Relaxed structures from a DFT study of SiH2 adsorbed on bare Rh(111)

They can include metastable forms and reference structures, such as a clean host or a free molecule. Learned potentials proposed many of the starting structures, and made any amorphous part.

A slab (H2Rh64Si), relaxed in r2SCAN+rVV10 with the first 32 atoms held:
67
Lattice="10.7142 0 0 -5.3571 9.2788 0 0 0 23" pbc="T T F"
Rh 0 1.546 5
Rh 2.679 1.546 5
Rh 5.357 1.546 5
Rh 8.036 1.546 5
Rh -1.339 3.866 5
Rh 1.339 3.866 5
Rh 4.018 3.866 5
Rh 6.696 3.866 5
Rh -2.679 6.186 5
Rh 0 6.186 5
Rh 2.679 6.186 5
Rh 5.357 6.186 5
Rh -4.018 8.506 5
Rh -1.339 8.506 5
Rh 1.339 8.506 5
Rh 4.018 8.506 5
Rh 1.339 0.773 7.187
Rh 4.018 0.773 7.187
Rh 6.696 0.773 7.187
Rh 9.375 0.773 7.187
Rh 0 3.093 7.187
Rh 2.679 3.093 7.187
Rh 5.357 3.093 7.187
Rh 8.036 3.093 7.187
Rh -1.339 5.413 7.187
Rh 1.339 5.413 7.187
Rh 4.018 5.413 7.187
Rh 6.696 5.413 7.187
Rh -2.679 7.732 7.187
Rh 0 7.732 7.187
Rh 2.679 7.732 7.187
Rh 5.357 7.732 7.187
Rh -1.344 2.331 9.34
Rh 1.336 2.322 9.339
Rh 4.015 2.32 9.336
Rh 6.691 2.327 9.339
Rh -2.676 4.649 9.347
Rh -0.013 4.646 9.333
Rh 2.674 4.642 9.334
Rh 5.359 4.644 9.343
Rh -4.012 6.961 9.345
Rh 1.329 6.965 9.336
Rh 4.018 6.957 9.341
Rh -5.352 9.275 9.34
Rh -2.683 9.268 9.335
Rh -0.003 9.27 9.341
Rh 2.667 9.276 9.341
Rh -1.348 6.96 9.358
Rh 8.033 1.548 11.486
Rh -0.008 1.553 11.489
Rh 2.669 1.56 11.492
Rh 5.352 1.558 11.491
Rh -1.332 3.843 11.495
Rh 6.685 3.836 11.518
Rh 1.335 3.863 11.493
Rh 3.998 3.863 11.488
Rh 2.679 6.189 11.493
Rh 5.313 6.204 11.521
Rh -4.049 8.541 11.494
Rh 1.349 8.518 11.497
Rh 4.008 8.513 11.489
Rh 0.067 6.148 11.553
Rh -2.717 6.174 11.592
Rh -1.348 8.59 11.556
H 6.681 5.423 12.534
Si -1.29 6.989 13.182
H -1.289 6.989 14.674

A slab (H2Rh64Si), relaxed in r2SCAN+rVV10 with the first 32 atoms held:
67
Lattice="10.7142 0 0 -5.3571 9.2788 0 0 0 23" pbc="T T F"
Rh 0 1.546 5
Rh 2.679 1.546 5
Rh 5.357 1.546 5
Rh 8.036 1.546 5
Rh -1.339 3.866 5
Rh 1.339 3.866 5
Rh 4.018 3.866 5
Rh 6.696 3.866 5
Rh -2.679 6.186 5
Rh 0 6.186 5
Rh 2.679 6.186 5
Rh 5.357 6.186 5
Rh -4.018 8.506 5
Rh -1.339 8.506 5
Rh 1.339 8.506 5
Rh 4.018 8.506 5
Rh 1.339 0.773 7.187
Rh 4.018 0.773 7.187
Rh 6.696 0.773 7.187
Rh 9.375 0.773 7.187
Rh 0 3.093 7.187
Rh 2.679 3.093 7.187
Rh 5.357 3.093 7.187
Rh 8.036 3.093 7.187
Rh -1.339 5.413 7.187
Rh 1.339 5.413 7.187
Rh 4.018 5.413 7.187
Rh 6.696 5.413 7.187
Rh -2.679 7.732 7.187
Rh 0 7.732 7.187
Rh 2.679 7.732 7.187
Rh 5.357 7.732 7.187
Rh -1.343 2.33 9.341
Rh 1.341 2.32 9.34
Rh 4.015 2.315 9.342
Rh 6.688 2.321 9.339
Rh -2.672 4.646 9.34
Rh -0.01 4.645 9.336
Rh 2.674 4.642 9.334
Rh 5.355 4.641 9.337
Rh -4.011 6.968 9.335
Rh 1.327 6.967 9.333
Rh 4.014 6.96 9.34
Rh -5.351 9.276 9.34
Rh -2.677 9.273 9.345
Rh -0.006 9.272 9.348
Rh 2.666 9.277 9.34
Rh -1.344 6.966 9.358
Rh 8.032 1.548 11.486
Rh -0.011 1.551 11.489
Rh 2.64 1.575 11.521
Rh 5.378 1.571 11.518
Rh -1.345 3.851 11.497
Rh 1.337 3.864 11.493
Rh 4.011 3.884 11.488
Rh 6.683 3.865 11.492
Rh 2.68 6.191 11.493
Rh 5.341 6.187 11.492
Rh -4.064 8.515 11.494
Rh 1.363 8.51 11.495
Rh 4.008 8.509 11.49
Rh 0.066 6.146 11.553
Rh -2.756 6.151 11.556
Rh -1.348 8.544 11.593
H 4 0.788 12.532
Si -1.341 6.901 13.183
H -1.34 6.892 14.675

A slab (H2Rh64Si), relaxed in rev-vdW-DF2 with the first 32 atoms held:
67
Lattice="10.7806 0 0 -5.3903 9.3363 0 0 0 23.1426" pbc="T T F"
Rh 0 1.556 5.031
Rh 2.696 1.556 5.031
Rh 5.39 1.556 5.031
Rh 8.086 1.556 5.031
Rh -1.347 3.89 5.031
Rh 1.347 3.89 5.031
Rh 4.043 3.89 5.031
Rh 6.737 3.89 5.031
Rh -2.696 6.224 5.031
Rh 0 6.224 5.031
Rh 2.696 6.224 5.031
Rh 5.39 6.224 5.031
Rh -4.043 8.559 5.031
Rh -1.347 8.559 5.031
Rh 1.347 8.559 5.031
Rh 4.043 8.559 5.031
Rh 1.347 0.778 7.232
Rh 4.043 0.778 7.232
Rh 6.737 0.778 7.232
Rh 9.433 0.778 7.232
Rh 0 3.112 7.232
Rh 2.696 3.112 7.232
Rh 5.39 3.112 7.232
Rh 8.086 3.112 7.232
Rh -1.347 5.447 7.232
Rh 1.347 5.447 7.232
Rh 4.043 5.447 7.232
Rh 6.738 5.447 7.232
Rh -2.696 7.78 7.232
Rh 0 7.78 7.232
Rh 2.696 7.78 7.232
Rh 5.39 7.78 7.232
Rh 8.075 0.002 9.398
Rh 10.778 0.001 9.397
Rh 1.335 2.347 9.396
Rh 4.035 2.341 9.394
Rh 6.736 2.347 9.397
Rh 9.427 2.326 9.373
Rh -2.691 4.681 9.416
Rh -0.018 4.681 9.416
Rh 2.68 4.676 9.398
Rh 5.392 4.674 9.397
Rh -1.355 6.997 9.417
Rh 1.342 7.006 9.396
Rh 4.037 7.006 9.4
Rh 6.73 7.007 9.395
Rh -2.697 9.334 9.395
Rh -0.011 9.334 9.396
Rh -0.014 1.569 11.557
Rh 2.683 1.567 11.556
Rh 5.383 1.568 11.557
Rh 8.08 1.571 11.555
Rh -1.354 3.866 11.624
Rh 1.366 3.882 11.569
Rh 4.034 3.9 11.558
Rh 6.701 3.884 11.567
Rh 2.694 6.235 11.563
Rh 5.369 6.234 11.562
Rh -4.064 8.582 11.56
Rh -1.36 8.613 11.561
Rh 1.347 8.578 11.559
Rh 4.031 8.574 11.562
Rh -2.748 6.268 11.688
Rh 0.027 6.262 11.682
H -2.808 6.527 13.308
H 0.068 6.544 13.297
Si -1.366 5.331 13.402

A slab (H2Rh64Si), relaxed in vdW-DF2 with the first 32 atoms held:
67
Lattice="11.1738 0 0 -5.5869 9.6768 0 0 0 23.9867" pbc="T T F"
Rh 0 1.612 5.214
Rh 2.794 1.612 5.214
Rh 5.587 1.612 5.214
Rh 8.381 1.612 5.214
Rh -1.396 4.032 5.214
Rh 1.396 4.032 5.214
Rh 4.19 4.032 5.214
Rh 6.983 4.032 5.214
Rh -2.794 6.451 5.214
Rh 0 6.451 5.214
Rh 2.794 6.451 5.214
Rh 5.587 6.451 5.214
Rh -4.19 8.871 5.214
Rh -1.396 8.871 5.214
Rh 1.396 8.871 5.214
Rh 4.19 8.871 5.214
Rh 1.396 0.806 7.495
Rh 4.19 0.806 7.495
Rh 6.983 0.806 7.495
Rh 9.777 0.806 7.495
Rh 0 3.226 7.495
Rh 2.794 3.226 7.495
Rh 5.587 3.226 7.495
Rh 8.381 3.226 7.495
Rh -1.396 5.645 7.495
Rh 1.396 5.645 7.495
Rh 4.19 5.645 7.495
Rh 6.983 5.645 7.495
Rh -2.794 8.064 7.495
Rh 0 8.064 7.495
Rh 2.794 8.064 7.495
Rh 5.587 8.064 7.495
Rh 8.372 0.002 9.736
Rh 11.172 0 9.737
Rh 1.383 2.432 9.734
Rh 4.183 2.427 9.731
Rh 6.985 2.433 9.734
Rh 9.772 2.412 9.71
Rh 2.778 4.849 9.735
Rh 5.591 4.846 9.734
Rh -4.192 7.259 9.742
Rh 1.387 7.259 9.743
Rh 4.185 7.263 9.74
Rh -2.794 9.672 9.732
Rh -0.009 9.673 9.733
Rh -2.784 4.852 9.759
Rh -0.02 4.853 9.758
Rh -1.403 7.249 9.759
Rh -0.015 1.632 11.978
Rh 2.782 1.624 11.975
Rh 5.583 1.626 11.977
Rh 8.379 1.635 11.976
Rh 1.426 4.021 11.985
Rh 4.184 4.044 11.976
Rh 6.94 4.023 11.982
Rh 2.793 6.464 11.985
Rh 5.567 6.463 11.983
Rh -4.211 8.898 11.979
Rh -1.407 8.935 11.975
Rh 1.398 8.892 11.977
Rh 4.179 8.889 11.984
Rh -1.4 4.011 12.067
Rh -2.848 6.503 12.136
Rh 0.033 6.496 12.129
H -0.077 6.649 13.806
H -2.755 6.652 13.813
Si -1.416 5.488 13.882

A slab (H2Rh64Si), relaxed in RPBE with the first 32 atoms held:
67
Lattice="10.8985 0 0 -5.4492 9.4384 0 0 0 23.3956" pbc="T T F"
Rh 0 1.573 5.086
Rh 2.725 1.573 5.086
Rh 5.449 1.573 5.086
Rh 8.174 1.573 5.086
Rh -1.362 3.933 5.086
Rh 1.362 3.933 5.086
Rh 4.087 3.933 5.086
Rh 6.811 3.933 5.086
Rh -2.725 6.292 5.086
Rh 0 6.292 5.086
Rh 2.725 6.292 5.086
Rh 5.449 6.292 5.086
Rh -4.087 8.652 5.086
Rh -1.362 8.652 5.086
Rh 1.362 8.652 5.086
Rh 4.087 8.652 5.086
Rh 1.362 0.786 7.311
Rh 4.087 0.786 7.311
Rh 6.811 0.786 7.311
Rh 9.536 0.786 7.311
Rh 0 3.146 7.311
Rh 2.725 3.146 7.311
Rh 5.449 3.146 7.311
Rh 8.174 3.146 7.311
Rh -1.362 5.506 7.311
Rh 1.362 5.506 7.311
Rh 4.087 5.506 7.311
Rh 6.811 5.506 7.311
Rh -2.725 7.865 7.311
Rh 0 7.865 7.311
Rh 2.725 7.865 7.311
Rh 5.449 7.865 7.311
Rh -0.001 0.001 9.497
Rh 8.165 0.002 9.497
Rh 1.35 2.373 9.496
Rh 4.08 2.367 9.493
Rh 6.811 2.373 9.497
Rh 9.532 2.352 9.472
Rh -2.718 4.732 9.517
Rh -0.018 4.733 9.517
Rh 2.71 4.728 9.497
Rh 5.452 4.725 9.497
Rh -1.369 7.073 9.518
Rh 1.356 7.082 9.498
Rh 4.082 7.082 9.501
Rh 6.806 7.083 9.496
Rh -2.724 9.435 9.495
Rh -0.009 9.435 9.496
Rh -0.013 1.587 11.678
Rh 2.714 1.585 11.677
Rh 5.444 1.585 11.679
Rh 8.171 1.589 11.677
Rh 1.384 3.924 11.692
Rh 4.08 3.942 11.678
Rh 6.776 3.926 11.689
Rh 2.726 6.304 11.685
Rh 5.43 6.303 11.684
Rh -4.106 8.677 11.682
Rh -1.373 8.71 11.682
Rh 1.365 8.672 11.68
Rh 4.077 8.669 11.684
Rh -1.366 3.91 11.756
Rh -2.777 6.339 11.826
Rh 0.031 6.332 11.821
H 0.027 6.579 13.45
Si -1.379 5.391 13.535
H -2.79 6.569 13.459

A slab (H2Rh64Si), relaxed in rev-vdW-DF2 with the first 32 atoms held:
67
Lattice="10.7806 0 0 -5.3903 9.3363 0 0 0 23.1426" pbc="T T F"
Rh 0 1.556 5.031
Rh 2.696 1.556 5.031
Rh 5.39 1.556 5.031
Rh 8.086 1.556 5.031
Rh -1.347 3.89 5.031
Rh 1.347 3.89 5.031
Rh 4.043 3.89 5.031
Rh 6.737 3.89 5.031
Rh -2.696 6.224 5.031
Rh 0 6.224 5.031
Rh 2.696 6.224 5.031
Rh 5.39 6.224 5.031
Rh -4.043 8.559 5.031
Rh -1.347 8.559 5.031
Rh 1.347 8.559 5.031
Rh 4.043 8.559 5.031
Rh 1.347 0.778 7.232
Rh 4.043 0.778 7.232
Rh 6.737 0.778 7.232
Rh 9.433 0.778 7.232
Rh 0 3.112 7.232
Rh 2.696 3.112 7.232
Rh 5.39 3.112 7.232
Rh 8.086 3.112 7.232
Rh -1.347 5.447 7.232
Rh 1.347 5.447 7.232
Rh 4.043 5.447 7.232
Rh 6.738 5.447 7.232
Rh -2.696 7.78 7.232
Rh 0 7.78 7.232
Rh 2.696 7.78 7.232
Rh 5.39 7.78 7.232
Rh 8.074 -0.001 9.399
Rh -1.352 2.344 9.399
Rh 1.348 2.335 9.399
Rh 4.039 2.331 9.402
Rh 6.729 2.335 9.398
Rh -2.69 4.675 9.401
Rh -0.011 4.674 9.396
Rh 2.69 4.671 9.394
Rh 5.388 4.671 9.396
Rh -4.038 7.011 9.396
Rh -1.353 7.009 9.417
Rh 1.336 7.011 9.394
Rh 4.038 7.004 9.399
Rh -5.387 9.335 9.399
Rh -2.695 9.331 9.406
Rh -0.007 9.33 9.408
Rh -0.011 1.56 11.561
Rh 2.657 1.584 11.592
Rh 5.411 1.58 11.589
Rh 8.082 1.558 11.558
Rh -1.354 3.875 11.569
Rh 1.345 3.888 11.565
Rh 4.036 3.908 11.56
Rh 6.725 3.888 11.563
Rh -2.772 6.19 11.624
Rh 0.066 6.185 11.622
Rh 2.696 6.229 11.565
Rh 5.374 6.226 11.564
Rh -4.088 8.568 11.567
Rh 1.371 8.563 11.568
Rh 4.033 8.562 11.561
Rh -1.356 8.598 11.659
H 4.025 0.796 12.611
Si -1.349 6.946 13.264
H -1.349 6.936 14.766

A slab (H2Rh64Si), relaxed in vdW-DF2 with the first 32 atoms held:
67
Lattice="11.1738 0 0 -5.5869 9.6768 0 0 0 23.9867" pbc="T T F"
Rh 0 1.612 5.214
Rh 2.794 1.612 5.214
Rh 5.587 1.612 5.214
Rh 8.381 1.612 5.214
Rh -1.396 4.032 5.214
Rh 1.396 4.032 5.214
Rh 4.19 4.032 5.214
Rh 6.983 4.032 5.214
Rh -2.794 6.451 5.214
Rh 0 6.451 5.214
Rh 2.794 6.451 5.214
Rh 5.587 6.451 5.214
Rh -4.19 8.871 5.214
Rh -1.396 8.871 5.214
Rh 1.396 8.871 5.214
Rh 4.19 8.871 5.214
Rh 1.396 0.806 7.495
Rh 4.19 0.806 7.495
Rh 6.983 0.806 7.495
Rh 9.777 0.806 7.495
Rh 0 3.226 7.495
Rh 2.794 3.226 7.495
Rh 5.587 3.226 7.495
Rh 8.381 3.226 7.495
Rh -1.396 5.645 7.495
Rh 1.396 5.645 7.495
Rh 4.19 5.645 7.495
Rh 6.983 5.645 7.495
Rh -2.794 8.064 7.495
Rh 0 8.064 7.495
Rh 2.794 8.064 7.495
Rh 5.587 8.064 7.495
Rh 8.367 -0.001 9.736
Rh -1.401 2.429 9.737
Rh 1.398 2.419 9.739
Rh 4.185 2.414 9.742
Rh 6.973 2.421 9.738
Rh -2.787 4.847 9.739
Rh -0.013 4.846 9.735
Rh 2.787 4.841 9.732
Rh 5.584 4.841 9.734
Rh -4.184 7.267 9.732
Rh 1.381 7.267 9.731
Rh 4.185 7.26 9.738
Rh -5.583 9.675 9.736
Rh -2.793 9.67 9.745
Rh -0.009 9.669 9.747
Rh -1.403 7.265 9.764
Rh -0.012 1.616 11.98
Rh 2.746 1.643 12.021
Rh 5.618 1.638 12.014
Rh 8.376 1.613 11.978
Rh -1.403 4.011 11.982
Rh 1.395 4.028 11.986
Rh 6.968 4.03 11.984
Rh 4.182 4.053 11.977
Rh 2.795 6.455 11.986
Rh 5.571 6.452 11.986
Rh -4.244 8.879 11.981
Rh 1.427 8.875 11.981
Rh 4.18 8.874 11.98
Rh -2.883 6.409 12.073
Rh 0.077 6.403 12.073
Rh -1.405 8.911 12.104
H 4.168 0.848 12.995
Si -1.401 7.202 13.697
H -1.399 7.18 15.19

A slab (H2Rh64Si), relaxed in RPBE with the first 32 atoms held:
67
Lattice="10.8985 0 0 -5.4492 9.4384 0 0 0 23.3956" pbc="T T F"
Rh 0 1.573 5.086
Rh 2.725 1.573 5.086
Rh 5.449 1.573 5.086
Rh 8.174 1.573 5.086
Rh -1.362 3.933 5.086
Rh 1.362 3.933 5.086
Rh 4.087 3.933 5.086
Rh 6.811 3.933 5.086
Rh -2.725 6.292 5.086
Rh 0 6.292 5.086
Rh 2.725 6.292 5.086
Rh 5.449 6.292 5.086
Rh -4.087 8.652 5.086
Rh -1.362 8.652 5.086
Rh 1.362 8.652 5.086
Rh 4.087 8.652 5.086
Rh 1.362 0.786 7.311
Rh 4.087 0.786 7.311
Rh 6.811 0.786 7.311
Rh 9.536 0.786 7.311
Rh 0 3.146 7.311
Rh 2.725 3.146 7.311
Rh 5.449 3.146 7.311
Rh 8.174 3.146 7.311
Rh -1.362 5.506 7.311
Rh 1.362 5.506 7.311
Rh 4.087 5.506 7.311
Rh 6.811 5.506 7.311
Rh -2.725 7.865 7.311
Rh 0 7.865 7.311
Rh 2.725 7.865 7.311
Rh 5.449 7.865 7.311
Rh 0.003 -0.001 9.499
Rh 8.16 0 9.499
Rh -1.368 2.371 9.5
Rh 1.362 2.361 9.499
Rh 4.081 2.357 9.502
Rh 6.801 2.362 9.498
Rh -2.72 4.727 9.501
Rh -0.013 4.726 9.497
Rh 2.718 4.723 9.494
Rh 5.445 4.723 9.496
Rh -4.083 7.089 9.495
Rh -1.369 7.086 9.516
Rh 1.348 7.089 9.493
Rh 4.081 7.082 9.498
Rh -2.726 9.433 9.505
Rh -0.008 9.432 9.508
Rh -0.012 1.579 11.682
Rh 2.686 1.602 11.718
Rh 5.466 1.597 11.714
Rh 8.167 1.576 11.68
Rh -1.37 3.918 11.692
Rh 1.358 3.931 11.687
Rh 6.795 3.932 11.685
Rh 4.078 3.953 11.681
Rh 2.723 6.298 11.687
Rh 5.431 6.294 11.686
Rh -4.137 8.662 11.689
Rh 1.386 8.658 11.69
Rh 4.075 8.657 11.682
Rh -2.805 6.258 11.757
Rh 0.065 6.254 11.755
Rh -1.373 8.695 11.794
H 4.068 0.809 12.719
Si -1.366 7.024 13.393
H -1.366 7.005 14.899
